Relaxed structures from a DFT study of these cases:
- a single Rh adatom on α-cristobalite SiO2(101) with 4.9 single silanols per nm²
- a 2-atom Rh cluster on α-cristobalite SiO2(101) with 4.9 single silanols per nm²
- a 3-atom Rh cluster on α-cristobalite SiO2(101) with 4.9 single silanols per nm²
- a 4-atom Rh cluster on α-cristobalite SiO2(101) with 4.9 single silanols per nm²
- a 5-atom Rh cluster on α-cristobalite SiO2(101) with 4.9 single silanols per nm²
- a 6-atom Rh cluster on α-cristobalite SiO2(101) with 4.9 single silanols per nm²

They can include metastable forms and reference structures, such as a clean host or a free molecule. Learned potentials proposed many of the starting structures, and made any amorphous part.

A slab (H16O64Rh3Si32, net moment 3 μB), relaxed in r2SCAN+rVV10 with the first 40 atoms held:
115
Lattice="12.8567 0 0 -2.0524 12.6918 0 0 0 26.8" pbc="T T F"
H 7.08 2.814 2
H 3.353 5.987 2
H -0.375 9.16 2
H 8.755 12.333 2
H 1.73 0.184 2.474
H 10.859 3.357 2.474
H 7.132 6.53 2.474
H 3.405 9.703 2.474
O 5.86 1.102 3.332
O 2.133 4.275 3.332
O 11.262 7.448 3.332
O 7.535 10.621 3.332
Si 6.589 2.542 3.355
Si 2.862 5.715 3.355
Si -0.866 8.888 3.355
Si 8.264 12.061 3.355
Si 2.254 0.294 3.843
O 9.267 0.518 3.774
Si 11.383 3.467 3.843
O 5.539 3.691 3.774
Si 7.656 6.64 3.843
O 1.812 6.864 3.774
Si 3.929 9.813 3.843
O 10.941 10.037 3.774
O 0 2.816 3.898
O 9.129 5.989 3.898
O 5.402 9.162 3.898
O 1.675 12.335 3.898
Si 5.232 0.017 4.345
O 2.383 1.84 4.29
Si 1.505 3.19 4.345
O 11.512 5.013 4.29
Si 10.634 6.363 4.345
O 7.785 8.186 4.29
Si 6.907 9.536 4.345
O 4.058 11.359 4.29
O 7.806 2.578 4.414
O 4.078 5.75 4.414
O 0.351 8.923 4.414
O 9.48 12.096 4.414
Si 1.65 8.064 4.85
Si 10.78 11.237 4.845
Si 9.102 1.718 4.853
O 10.405 2.673 4.863
Si 5.379 4.892 4.853
O 6.679 5.851 4.862
O 2.951 9.021 4.864
O -0.774 12.19 4.864
O 5.229 0.674 5.818
O 1.542 3.836 5.82
O 10.65 7.003 5.83
O 6.935 10.18 5.824
O 8.892 1.134 6.344
O 1.456 7.482 6.344
O 10.601 10.621 6.331
O 5.207 4.326 6.355
Si 4.589 0.49 7.284
O -0.004 2.284 7.257
Si 0.867 3.644 7.269
O 9.219 5.376 7.3
Si 10.015 6.783 7.293
O 5.475 8.548 7.258
Si 6.264 9.959 7.269
O 1.761 11.755 7.309
O 3.578 1.692 7.629
O -0.103 4.901 7.568
O 9.024 8.021 7.637
O 5.257 11.173 7.601
Si -1.74 10.942 7.83
Si 9.41 1.339 7.867
Si 5.693 4.548 7.886
Si 1.96 7.708 7.865
O 10.875 0.696 8.054
O 7.16 3.927 8.131
O 3.427 7.084 8.091
O -0.296 10.277 8.104
O -1.614 12.524 8.051
O 9.539 2.909 8.221
O 5.828 6.122 8.242
O 2.102 9.287 8.187
Si 12.404 1.158 8.334
O 5.785 0.506 8.368
O 2.019 3.638 8.401
Si 8.709 4.284 8.396
O 11.178 6.829 8.416
Si 4.965 7.476 8.368
O 7.433 9.978 8.395
Si 1.251 10.639 8.354
Si 8.773 9.159 8.75
Si 5.021 12.304 8.741
O 8.373 0.568 8.848
Si 3.358 2.809 8.798
O 4.628 3.81 8.843
Si -0.348 5.969 8.757
O 10.036 10.207 8.828
O 0.911 6.983 8.857
O -0.197 1.818 9.787
O 5.139 8.147 9.843
O 8.927 4.896 9.884
O 1.476 11.203 9.888
O 4.602 11.584 10.144
H 9.827 4.85 10.231
O -0.683 5.216 10.158
O 8.522 8.555 10.237
H 2.398 11.362 10.154
O 3.213 2.148 10.263
H 5.969 7.972 10.299
H -0.217 4.396 10.356
H 5.035 10.755 10.374
H 2.373 1.713 10.487
H 9.089 7.845 10.549
H -0.139 1.195 10.561
Rh 10.473 11.171 10.911
Rh -0.163 11.966 11.236
Rh 0.147 0.006 12.62

A slab (H16O64Rh3Si32, net moment 3 μB), relaxed in r2SCAN+rVV10 with the first 40 atoms held:
115
Lattice="12.8567 0 0 -2.0524 12.6918 0 0 0 26.8" pbc="T T F"
H 7.08 2.814 2
H 3.353 5.987 2
H -0.375 9.16 2
H 8.755 12.333 2
H 1.73 0.184 2.474
H 10.859 3.357 2.474
H 7.132 6.53 2.474
H 3.405 9.703 2.474
O 5.86 1.102 3.332
O 2.133 4.275 3.332
O 11.262 7.448 3.332
O 7.535 10.621 3.332
Si 6.589 2.542 3.355
Si 2.862 5.715 3.355
Si -0.866 8.888 3.355
Si 8.264 12.061 3.355
Si 2.254 0.294 3.843
O 9.267 0.518 3.774
Si 11.383 3.467 3.843
O 5.539 3.691 3.774
Si 7.656 6.64 3.843
O 1.812 6.864 3.774
Si 3.929 9.813 3.843
O 10.941 10.037 3.774
O 0 2.816 3.898
O 9.129 5.989 3.898
O 5.402 9.162 3.898
O 1.675 12.335 3.898
Si 5.232 0.017 4.345
O 2.383 1.84 4.29
Si 1.505 3.19 4.345
O 11.512 5.013 4.29
Si 10.634 6.363 4.345
O 7.785 8.186 4.29
Si 6.907 9.536 4.345
O 4.058 11.359 4.29
O 7.806 2.578 4.414
O 4.078 5.75 4.414
O 0.351 8.923 4.414
O 9.48 12.096 4.414
Si 9.102 1.717 4.847
Si 5.379 4.892 4.845
O 10.407 2.671 4.866
O 6.681 5.846 4.863
Si 1.648 8.064 4.853
O 2.951 9.019 4.861
Si 10.78 11.238 4.852
O -0.776 12.197 4.864
O 5.236 0.662 5.829
O 1.534 3.813 5.834
O 10.642 7.024 5.817
O 6.96 10.185 5.817
O 8.883 1.132 6.336
O 5.216 4.277 6.332
O 1.444 7.485 6.347
O 10.598 10.665 6.35
O 5.425 8.616 7.239
Si 4.63 0.436 7.306
O 0.107 2.196 7.33
Si 0.903 3.604 7.299
O 9.285 5.363 7.296
Si 10.02 6.81 7.286
Si 6.293 9.975 7.266
O 1.788 11.718 7.316
O -0.103 4.818 7.632
O 5.318 11.223 7.572
O 3.633 1.661 7.681
O 8.985 7.985 7.651
Si 9.418 1.324 7.848
Si 5.757 4.599 7.822
Si 1.982 7.689 7.864
Si -1.755 10.861 7.877
O 10.884 0.667 8.009
O 3.447 7.037 8.031
O 7.203 3.929 8.081
O 5.879 6.18 8.05
O -0.281 10.244 8.083
O 9.586 2.895 8.198
O 2.11 9.257 8.227
Si 8.752 4.262 8.346
Si 4.974 7.498 8.322
O -1.634 12.43 8.264
O 5.817 0.477 8.4
Si 12.402 1.088 8.36
O 2.082 3.623 8.41
O 11.22 6.843 8.366
O 7.447 9.959 8.395
Si 1.256 10.62 8.393
Si 3.435 2.823 8.784
O 4.688 3.875 8.828
Si -0.343 5.965 8.754
Si 8.773 9.119 8.806
O 10.054 10.108 8.841
Si 5.071 12.289 8.762
O 8.397 0.598 8.867
O 0.954 6.92 8.855
O 12.55 1.768 9.839
O 5.212 8.168 9.774
O 8.985 4.835 9.876
O 1.393 11.226 9.891
H 9.908 4.997 10.138
O -0.762 5.27 10.17
H 2.286 11.312 10.247
O 4.735 11.531 10.157
O 3.407 2.303 10.315
O 8.626 8.484 10.281
H 5.114 10.655 10.298
H -0.246 4.515 10.468
H 7.789 8.043 10.513
H 12.231 1.26 10.588
H 2.808 1.597 10.568
H 5.293 7.548 10.551
Rh 5.168 4.767 10.938
Rh 7.36 5.651 11.21
Rh 5.61 6.373 12.589

A slab (H16O64Rh3Si32, net moment 3 μB), relaxed in r2SCAN+rVV10 with the first 40 atoms held:
115
Lattice="12.8567 0 0 -2.0524 12.6918 0 0 0 26.8" pbc="T T F"
H 7.08 2.814 2
H 3.353 5.987 2
H -0.375 9.16 2
H 8.755 12.333 2
H 1.73 0.184 2.474
H 10.859 3.357 2.474
H 7.132 6.53 2.474
H 3.405 9.703 2.474
O 5.86 1.102 3.332
O 2.133 4.275 3.332
O 11.262 7.448 3.332
O 7.535 10.621 3.332
Si 6.589 2.542 3.355
Si 2.862 5.715 3.355
Si -0.866 8.888 3.355
Si 8.264 12.061 3.355
Si 2.254 0.294 3.843
O 9.267 0.518 3.774
Si 11.383 3.467 3.843
O 5.539 3.691 3.774
Si 7.656 6.64 3.843
O 1.812 6.864 3.774
Si 3.929 9.813 3.843
O 10.941 10.037 3.774
O 0 2.816 3.898
O 9.129 5.989 3.898
O 5.402 9.162 3.898
O 1.675 12.335 3.898
Si 5.232 0.017 4.345
O 2.383 1.84 4.29
Si 1.505 3.19 4.345
O 11.512 5.013 4.29
Si 10.634 6.363 4.345
O 7.785 8.186 4.29
Si 6.907 9.536 4.345
O 4.058 11.359 4.29
O 7.806 2.578 4.414
O 4.078 5.75 4.414
O 0.351 8.923 4.414
O 9.48 12.096 4.414
Si 5.378 4.892 4.847
Si 1.65 8.062 4.849
Si 9.098 1.712 4.872
O 10.405 2.669 4.864
O 6.681 5.847 4.865
O 2.952 9.017 4.864
Si 10.781 11.24 4.855
O -0.777 12.197 4.862
O 5.254 0.728 5.785
O 1.512 3.816 5.834
O 10.645 6.983 5.838
O 6.954 10.227 5.795
O 5.171 4.326 6.345
O 1.466 7.456 6.341
O 8.883 1.159 6.38
O 10.625 10.669 6.363
Si 4.567 0.535 7.221
O 5.513 8.573 7.182
Si 6.254 10.018 7.227
O 1.648 11.851 7.162
O -0.045 2.261 7.287
Si 0.821 3.629 7.274
O 9.25 5.336 7.34
Si 10.004 6.771 7.3
O 3.58 1.772 7.545
O 5.206 11.192 7.519
O -0.123 4.907 7.585
O 8.984 7.982 7.623
Si 1.98 7.805 7.838
Si 5.649 4.576 7.87
Si 11.054 10.935 7.905
Si 9.286 1.306 7.951
O 2.049 9.405 7.993
O 7.106 3.95 8.124
O 3.452 7.198 8.101
O 10.786 0.742 8.18
O 5.807 6.149 8.194
O -0.32 10.383 8.238
O -1.728 12.511 8.239
O 5.719 0.505 8.336
Si 5.013 7.538 8.315
O 7.429 10.024 8.342
Si 1.241 10.768 8.291
Si 12.318 1.175 8.399
O 9.416 2.874 8.357
O 1.961 3.641 8.425
Si 8.648 4.287 8.434
O 11.191 6.855 8.41
Si 3.328 2.832 8.741
Si 8.726 9.146 8.725
O 4.565 3.87 8.842
Si -0.34 6.002 8.752
O 10.011 10.122 8.842
Si 4.884 12.187 8.786
O 8.253 0.481 8.888
O 0.945 7.027 8.86
O 1.659 11.488 9.729
O 5.343 8.197 9.786
O 12.558 1.831 9.873
O 8.808 4.972 9.906
H 2.67 11.559 9.856
H 6.281 8.284 10.037
O 4.332 11.363 10.029
O 8.303 8.449 10.142
H 0.596 1.744 10.224
O 3.019 2.087 10.152
O -0.571 5.3 10.198
H -0.234 4.407 10.325
H 3.591 1.362 10.42
H 9.645 4.827 10.359
H 8.707 7.605 10.37
Rh 2.117 7.596 10.826
Rh 3.75 9.438 10.851
Rh 1.466 9.886 11.191
H 3.091 8.165 12.055

A slab (H16O64Rh3Si32, net moment 3 μB), relaxed in PBEsol with the first 40 atoms held:
115
Lattice="12.8567 0 0 -2.0524 12.6918 0 0 0 26.8" pbc="T T F"
H 7.08 2.814 2
H 3.353 5.987 2
H -0.375 9.16 2
H 8.755 12.333 2
H 1.73 0.184 2.474
H 10.859 3.357 2.474
H 7.132 6.53 2.474
H 3.405 9.703 2.474
O 5.86 1.102 3.332
O 2.133 4.275 3.332
O 11.262 7.448 3.332
O 7.535 10.621 3.332
Si 6.589 2.542 3.355
Si 2.862 5.715 3.355
Si -0.866 8.888 3.355
Si 8.264 12.061 3.355
Si 2.254 0.294 3.843
O 9.267 0.518 3.774
Si 11.383 3.467 3.843
O 5.539 3.691 3.774
Si 7.656 6.64 3.843
O 1.812 6.864 3.774
Si 3.929 9.813 3.843
O 10.941 10.037 3.774
O 0 2.816 3.898
O 9.129 5.989 3.898
O 5.402 9.162 3.898
O 1.675 12.335 3.898
Si 5.232 0.017 4.345
O 2.383 1.84 4.29
Si 1.505 3.19 4.345
O 11.512 5.013 4.29
Si 10.634 6.363 4.345
O 7.785 8.186 4.29
Si 6.907 9.536 4.345
O 4.058 11.359 4.29
O 7.806 2.578 4.414
O 4.078 5.75 4.414
O 0.351 8.923 4.414
O 9.48 12.096 4.414
Si 9.104 1.715 4.867
O 10.413 2.673 4.881
Si 5.38 4.894 4.87
O 6.689 5.847 4.879
Si 1.653 8.062 4.867
O 2.96 9.018 4.878
Si 10.777 11.235 4.871
O -0.77 12.19 4.879
O 5.25 0.693 5.818
O 1.598 3.814 5.834
O 6.953 10.153 5.84
O 10.66 6.972 5.85
O 8.905 1.137 6.376
O 5.198 4.369 6.4
O 1.474 7.48 6.375
O 10.549 10.69 6.39
O 0.052 2.2 7.238
Si 4.645 0.392 7.286
Si 0.903 3.586 7.267
O 9.175 5.372 7.34
Si 10.029 6.758 7.322
Si 6.325 9.937 7.31
O 1.922 11.606 7.26
O 5.54 8.511 7.359
O -0.101 4.819 7.554
O 5.292 11.138 7.631
O 3.551 1.522 7.701
O 9.068 8.013 7.682
Si 8.985 1.653 7.92
Si 1.558 8.009 7.918
Si 10.776 11.256 7.908
Si 5.274 4.847 7.958
O 8.143 3.027 8.073
O 0.691 9.365 8.061
O -0.53 11.616 8.131
O 9.887 12.597 8.111
O 4.459 6.227 8.182
O 5.845 0.503 8.369
Si 12.003 1.486 8.383
O 10.493 2.049 8.352
O 2.022 3.549 8.441
O 11.201 6.739 8.445
O 3.066 8.394 8.364
O 7.529 10.006 8.407
Si 0.931 10.94 8.384
Si 8.282 4.587 8.456
O 6.777 5.181 8.468
Si 4.573 7.812 8.475
Si 3.337 2.678 8.823
Si -0.331 5.861 8.779
Si 8.828 9.133 8.828
Si 5.033 12.239 8.803
O 8.403 0.502 8.914
O 4.626 3.668 8.872
O 0.953 6.849 8.893
O 10.158 10.113 8.939
O 1.661 11.243 9.808
O -0.218 1.855 9.866
O 8.991 4.777 9.926
O 5.19 8.123 9.962
H -0.201 2.807 10.116
O -0.577 4.993 10.151
O 4.645 11.478 10.195
O 3.002 2.046 10.306
O 8.606 8.463 10.297
H 4.94 8.995 10.324
H 3.663 11.392 10.272
H 11.332 4.95 10.391
H 8.658 5.519 10.457
H 7.669 8.421 10.563
H 1.027 11.336 10.63
H 3.576 1.336 10.655
Rh 1.171 0.482 10.91
Rh -1.743 10.937 10.921
Rh -0.083 11.58 12.435

A slab (H16O64Rh3Si32, net moment 3 μB), relaxed in rev-vdW-DF2 with the first 40 atoms held:
115
Lattice="12.8567 0 0 -2.0524 12.6918 0 0 0 26.8" pbc="T T F"
H 7.08 2.814 2
H 3.353 5.987 2
H -0.375 9.16 2
H 8.755 12.333 2
H 1.73 0.184 2.474
H 10.859 3.357 2.474
H 7.132 6.53 2.474
H 3.405 9.703 2.474
O 5.86 1.102 3.332
O 2.133 4.275 3.332
O 11.262 7.448 3.332
O 7.535 10.621 3.332
Si 6.589 2.542 3.355
Si 2.862 5.715 3.355
Si -0.866 8.888 3.355
Si 8.264 12.061 3.355
Si 2.254 0.294 3.843
O 9.267 0.518 3.774
Si 11.383 3.467 3.843
O 5.539 3.691 3.774
Si 7.656 6.64 3.843
O 1.812 6.864 3.774
Si 3.929 9.813 3.843
O 10.941 10.037 3.774
O 0 2.816 3.898
O 9.129 5.989 3.898
O 5.402 9.162 3.898
O 1.675 12.335 3.898
Si 5.232 0.017 4.345
O 2.383 1.84 4.29
Si 1.505 3.19 4.345
O 11.512 5.013 4.29
Si 10.634 6.363 4.345
O 7.785 8.186 4.29
Si 6.907 9.536 4.345
O 4.058 11.359 4.29
O 7.806 2.578 4.414
O 4.078 5.75 4.414
O 0.351 8.923 4.414
O 9.48 12.096 4.414
Si 9.103 1.713 4.872
O 10.415 2.673 4.891
Si 5.379 4.89 4.872
O 6.689 5.849 4.89
Si 1.652 8.059 4.873
O 2.961 9.02 4.889
Si 10.777 11.233 4.873
O -0.768 12.19 4.89
O 5.249 0.692 5.823
O 1.578 3.82 5.839
O 10.663 6.989 5.847
O 6.941 10.169 5.84
O 8.898 1.123 6.378
O 5.19 4.326 6.389
O 1.469 7.458 6.375
O 10.542 10.667 6.385
Si 4.613 0.409 7.286
O 0.044 2.19 7.253
Si 0.879 3.592 7.276
O 9.169 5.366 7.314
Si 10.006 6.767 7.309
O 5.502 8.521 7.336
Si 6.29 9.951 7.304
O 1.863 11.63 7.259
O -0.143 4.814 7.573
O 5.25 11.151 7.632
O 3.523 1.554 7.681
O 9.012 8.006 7.654
Si 8.962 1.665 7.917
Si 5.248 4.85 7.935
Si 1.528 8.011 7.914
Si 10.725 11.237 7.907
O 8.101 3.036 8.044
O 0.644 9.366 8.015
O 4.399 6.223 8.096
O 9.831 12.581 8.101
O -0.593 11.617 8.197
O 5.798 0.5 8.395
Si 11.973 1.473 8.385
O 10.472 2.073 8.351
Si 8.251 4.6 8.428
O 6.751 5.222 8.432
O 11.167 6.76 8.448
Si 4.535 7.8 8.441
O 3.034 8.414 8.373
O 7.483 10.004 8.418
Si 0.88 10.937 8.376
O 1.999 3.567 8.456
Si 3.321 2.695 8.829
Si -0.369 5.872 8.793
Si 8.782 9.115 8.82
Si 5.007 12.251 8.816
O 8.378 0.518 8.916
O 4.617 3.683 8.878
O 0.924 6.856 8.898
O 10.115 10.088 8.932
O 1.613 11.205 9.81
O -0.244 1.787 9.881
O 8.949 4.784 9.908
O 5.18 8.039 9.936
H -0.236 2.725 10.169
O -0.605 5.027 10.182
O 4.665 11.499 10.227
O 3.009 2.043 10.307
O 8.569 8.412 10.281
H 3.696 11.381 10.339
H 11.313 4.977 10.444
H 8.616 5.524 10.443
H 4.883 8.848 10.389
H 7.637 8.359 10.562
H 1.006 11.261 10.632
H 3.656 1.423 10.69
Rh 1.122 0.389 11.052
Rh 11.074 10.827 11.064
Rh -0.099 11.475 12.58

A slab (H16O64Rh3Si32, net moment 3 μB), relaxed in PBEsol with the first 40 atoms held:
115
Lattice="12.8567 0 0 -2.0524 12.6918 0 0 0 26.8" pbc="T T F"
H 7.08 2.814 2
H 3.353 5.987 2
H -0.375 9.16 2
H 8.755 12.333 2
H 1.73 0.184 2.474
H 10.859 3.357 2.474
H 7.132 6.53 2.474
H 3.405 9.703 2.474
O 5.86 1.102 3.332
O 2.133 4.275 3.332
O 11.262 7.448 3.332
O 7.535 10.621 3.332
Si 6.589 2.542 3.355
Si 2.862 5.715 3.355
Si -0.866 8.888 3.355
Si 8.264 12.061 3.355
Si 2.254 0.294 3.843
O 9.267 0.518 3.774
Si 11.383 3.467 3.843
O 5.539 3.691 3.774
Si 7.656 6.64 3.843
O 1.812 6.864 3.774
Si 3.929 9.813 3.843
O 10.941 10.037 3.774
O 0 2.816 3.898
O 9.129 5.989 3.898
O 5.402 9.162 3.898
O 1.675 12.335 3.898
Si 5.232 0.017 4.345
O 2.383 1.84 4.29
Si 1.505 3.19 4.345
O 11.512 5.013 4.29
Si 10.634 6.363 4.345
O 7.785 8.186 4.29
Si 6.907 9.536 4.345
O 4.058 11.359 4.29
O 7.806 2.578 4.414
O 4.078 5.75 4.414
O 0.351 8.923 4.414
O 9.48 12.096 4.414
Si 9.104 1.716 4.867
O 10.411 2.673 4.88
Si 5.383 4.892 4.869
O 6.686 5.855 4.877
Si 1.653 8.062 4.865
O 2.957 9.023 4.881
Si 10.781 11.235 4.865
O -0.767 12.19 4.881
O 5.222 0.676 5.827
O 1.552 3.826 5.832
O 10.653 7 5.839
O 6.942 10.187 5.829
O 8.878 1.14 6.369
O 5.226 4.348 6.39
O 1.457 7.487 6.372
O 10.598 10.64 6.371
Si 4.575 0.502 7.298
O -0.049 2.301 7.272
Si 0.858 3.644 7.28
O 9.202 5.382 7.327
Si 10.013 6.787 7.308
O 5.465 8.548 7.259
Si 6.258 9.964 7.273
O 1.743 11.763 7.336
O -0.106 4.923 7.547
O 3.563 1.711 7.643
O 9.031 8.045 7.639
O 5.235 11.177 7.591
Si 9.382 1.34 7.907
Si 5.682 4.579 7.94
Si 1.942 7.713 7.909
Si -1.756 10.976 7.885
O 10.85 0.69 8.103
O -1.619 12.566 8.093
O 7.148 3.958 8.238
O 3.416 7.102 8.168
O 2.082 9.296 8.239
O -0.313 10.295 8.173
O 9.516 2.912 8.274
O 5.823 6.155 8.315
O 5.775 0.532 8.388
Si 12.374 1.193 8.386
O 1.992 3.639 8.439
O 11.172 6.842 8.445
Si 4.957 7.516 8.418
O 7.422 10.001 8.414
Si 1.24 10.66 8.407
Si 8.71 4.308 8.462
Si 3.342 2.815 8.837
Si -0.361 5.952 8.773
Si 8.756 9.162 8.776
Si 4.993 12.292 8.754
O 8.35 0.553 8.898
O 4.601 3.84 8.885
O 0.897 6.976 8.91
O 10.017 10.229 8.898
O -0.249 1.897 9.829
O 9.006 4.937 9.94
O 5.156 8.244 9.876
O 1.528 11.225 9.942
O -0.729 5.144 10.147
O 4.52 11.523 10.131
H 9.95 4.913 10.208
O 8.457 8.512 10.244
H 2.481 11.384 10.163
O 3.218 2.155 10.308
H -0.349 4.249 10.253
H 6.046 8.148 10.266
H 4.865 10.618 10.262
H 2.405 1.629 10.525
H 8.932 7.698 10.486
H -0.122 1.273 10.633
Rh 10.57 11.245 10.89
Rh -0.063 12.041 11.21
Rh 0.23 0.169 12.511

A slab (H16O64Rh3Si32, net moment 3 μB), relaxed in rev-vdW-DF2 with the first 40 atoms held:
115
Lattice="12.8567 0 0 -2.0524 12.6918 0 0 0 26.8" pbc="T T F"
H 7.08 2.814 2
H 3.353 5.987 2
H -0.375 9.16 2
H 8.755 12.333 2
H 1.73 0.184 2.474
H 10.859 3.357 2.474
H 7.132 6.53 2.474
H 3.405 9.703 2.474
O 5.86 1.102 3.332
O 2.133 4.275 3.332
O 11.262 7.448 3.332
O 7.535 10.621 3.332
Si 6.589 2.542 3.355
Si 2.862 5.715 3.355
Si -0.866 8.888 3.355
Si 8.264 12.061 3.355
Si 2.254 0.294 3.843
O 9.267 0.518 3.774
Si 11.383 3.467 3.843
O 5.539 3.691 3.774
Si 7.656 6.64 3.843
O 1.812 6.864 3.774
Si 3.929 9.813 3.843
O 10.941 10.037 3.774
O 0 2.816 3.898
O 9.129 5.989 3.898
O 5.402 9.162 3.898
O 1.675 12.335 3.898
Si 5.232 0.017 4.345
O 2.383 1.84 4.29
Si 1.505 3.19 4.345
O 11.512 5.013 4.29
Si 10.634 6.363 4.345
O 7.785 8.186 4.29
Si 6.907 9.536 4.345
O 4.058 11.359 4.29
O 7.806 2.578 4.414
O 4.078 5.75 4.414
O 0.351 8.923 4.414
O 9.48 12.096 4.414
Si 9.103 1.714 4.872
O 10.413 2.673 4.89
Si 5.381 4.889 4.872
O 6.688 5.853 4.888
Si 1.651 8.059 4.87
O 2.959 9.022 4.891
Si 10.781 11.233 4.867
O -0.766 12.191 4.892
O 5.225 0.68 5.83
O 1.548 3.839 5.833
O 10.656 7.008 5.841
O 6.939 10.191 5.833
O 8.874 1.121 6.37
O 5.201 4.317 6.382
O 1.443 7.468 6.371
O 10.593 10.618 6.366
Si 4.582 0.488 7.305
O 0.004 2.255 7.27
Si 0.865 3.633 7.288
O 9.231 5.351 7.319
Si 10.014 6.776 7.309
O 5.479 8.528 7.267
Si 6.259 9.956 7.282
O 1.766 11.735 7.337
O -0.132 4.885 7.581
O 8.999 8.011 7.646
O 5.226 11.163 7.614
O 3.551 1.685 7.66
Si 9.413 1.31 7.9
Si 5.704 4.534 7.922
Si 1.966 7.679 7.901
Si -1.736 10.92 7.879
O 10.881 0.64 8.065
O 3.438 7.034 8.113
O -0.288 10.234 8.148
O -1.584 12.507 8.133
O 7.172 3.884 8.163
O 2.132 9.263 8.238
O 9.572 2.884 8.272
O 5.869 6.113 8.291
O 5.783 0.528 8.4
Si 12.404 1.143 8.375
O 2.008 3.649 8.443
Si 8.724 4.262 8.437
Si 4.976 7.462 8.401
O 7.425 9.995 8.426
Si 1.264 10.617 8.4
O 11.174 6.843 8.451
Si 3.349 2.806 8.847
Si -0.361 5.949 8.793
Si 8.755 9.14 8.784
Si 5.006 12.291 8.775
O 8.379 0.539 8.904
O 4.632 3.806 8.893
O 0.918 6.953 8.911
O 10.039 10.178 8.893
O -0.241 1.844 9.829
O 8.941 4.891 9.933
O 5.136 8.159 9.88
O 1.5 11.188 9.945
O -0.722 5.177 10.192
H 2.441 11.34 10.198
O 4.553 11.551 10.175
O 3.222 2.151 10.325
H 9.857 4.85 10.272
H 5.983 8.002 10.334
O 8.461 8.505 10.266
H -0.297 4.314 10.353
H 4.954 10.685 10.373
H 2.411 1.639 10.547
H -0.173 1.236 10.633
H 9 7.754 10.562
Rh 10.495 11.153 10.991
Rh -0.115 11.935 11.331
Rh 0.159 0.081 12.642

A slab (H16O64Rh4Si32, net moment 4 μB), relaxed in r2SCAN+rVV10 with the first 40 atoms held:
116
Lattice="12.8567 0 0 -2.0524 12.6918 0 0 0 26.8" pbc="T T F"
H 7.08 2.814 2
H 3.353 5.987 2
H -0.375 9.16 2
H 8.755 12.333 2
H 1.73 0.184 2.474
H 10.859 3.357 2.474
H 7.132 6.53 2.474
H 3.405 9.703 2.474
O 5.86 1.102 3.332
O 2.133 4.275 3.332
O 11.262 7.448 3.332
O 7.535 10.621 3.332
Si 6.589 2.542 3.355
Si 2.862 5.715 3.355
Si -0.866 8.888 3.355
Si 8.264 12.061 3.355
Si 2.254 0.294 3.843
O 9.267 0.518 3.774
Si 11.383 3.467 3.843
O 5.539 3.691 3.774
Si 7.656 6.64 3.843
O 1.812 6.864 3.774
Si 3.929 9.813 3.843
O 10.941 10.037 3.774
O 0 2.816 3.898
O 9.129 5.989 3.898
O 5.402 9.162 3.898
O 1.675 12.335 3.898
Si 5.232 0.017 4.345
O 2.383 1.84 4.29
Si 1.505 3.19 4.345
O 11.512 5.013 4.29
Si 10.634 6.363 4.345
O 7.785 8.186 4.29
Si 6.907 9.536 4.345
O 4.058 11.359 4.29
O 7.806 2.578 4.414
O 4.078 5.75 4.414
O 0.351 8.923 4.414
O 9.48 12.096 4.414
Si 9.108 1.722 4.845
Si 10.774 11.233 4.84
O 10.412 2.674 4.866
Si 5.377 4.892 4.855
O 6.681 5.843 4.866
Si 1.648 8.066 4.85
O 2.952 9.02 4.867
O -0.777 12.19 4.867
O 1.535 3.812 5.835
O 10.648 7.025 5.823
O 6.939 10.196 5.808
O 5.291 0.608 5.856
O 1.438 7.493 6.347
O 10.531 10.597 6.296
O 8.926 1.164 6.35
O 5.182 4.314 6.355
O 9.323 5.314 7.239
O 5.59 8.451 7.22
Si 4.7 0.342 7.333
Si 0.972 3.544 7.317
Si 10.065 6.763 7.308
Si 6.365 9.872 7.276
O 1.841 11.634 7.321
O 0.271 2.089 7.359
O 3.697 1.549 7.707
O -0.081 4.694 7.712
O 5.319 11.056 7.662
O 9.075 7.909 7.806
O -0.242 10.089 7.85
Si -1.729 10.724 7.785
Si 9.493 1.355 7.852
Si 5.743 4.495 7.866
Si 2.013 7.64 7.851
O 10.969 0.721 7.992
O 7.226 3.873 8
O 3.489 7.014 7.95
O -1.557 12.297 8.153
Si 12.517 0.963 8.344
O 9.617 2.906 8.285
Si 8.751 4.271 8.331
O 5.855 6.046 8.286
Si 5.004 7.422 8.332
O 2.132 9.188 8.313
O 7.55 9.915 8.343
Si 1.233 10.529 8.326
O 2.184 3.613 8.385
O 11.283 6.727 8.375
O 5.866 0.309 8.465
O 8.464 0.576 8.825
Si 3.467 2.723 8.795
Si -0.279 5.883 8.795
O 1.03 6.83 8.848
O 10.18 9.942 8.818
Si 5.195 12.212 8.776
O 4.765 3.678 8.868
Si 8.738 9.009 9.013
O 8.832 4.962 9.814
O 5.051 8.114 9.802
O 1.255 11.215 9.811
O -0.18 1.488 9.911
H 8.068 6.87 9.995
O 7.764 7.795 9.984
H 0.732 1.63 10.211
O 3.053 2.077 10.236
H 5.958 8.059 10.165
H 9.692 4.945 10.251
O -0.631 5.293 10.271
H 4.816 10.657 10.347
O 5.211 11.537 10.285
H 3.539 1.3 10.528
H 1.156 10.63 10.567
H 0.066 4.875 10.78
Rh 10.656 10.585 11.069
Rh 7.459 11.399 11.135
Rh 9.429 12.571 11.083
Rh 8.636 9.345 11.248
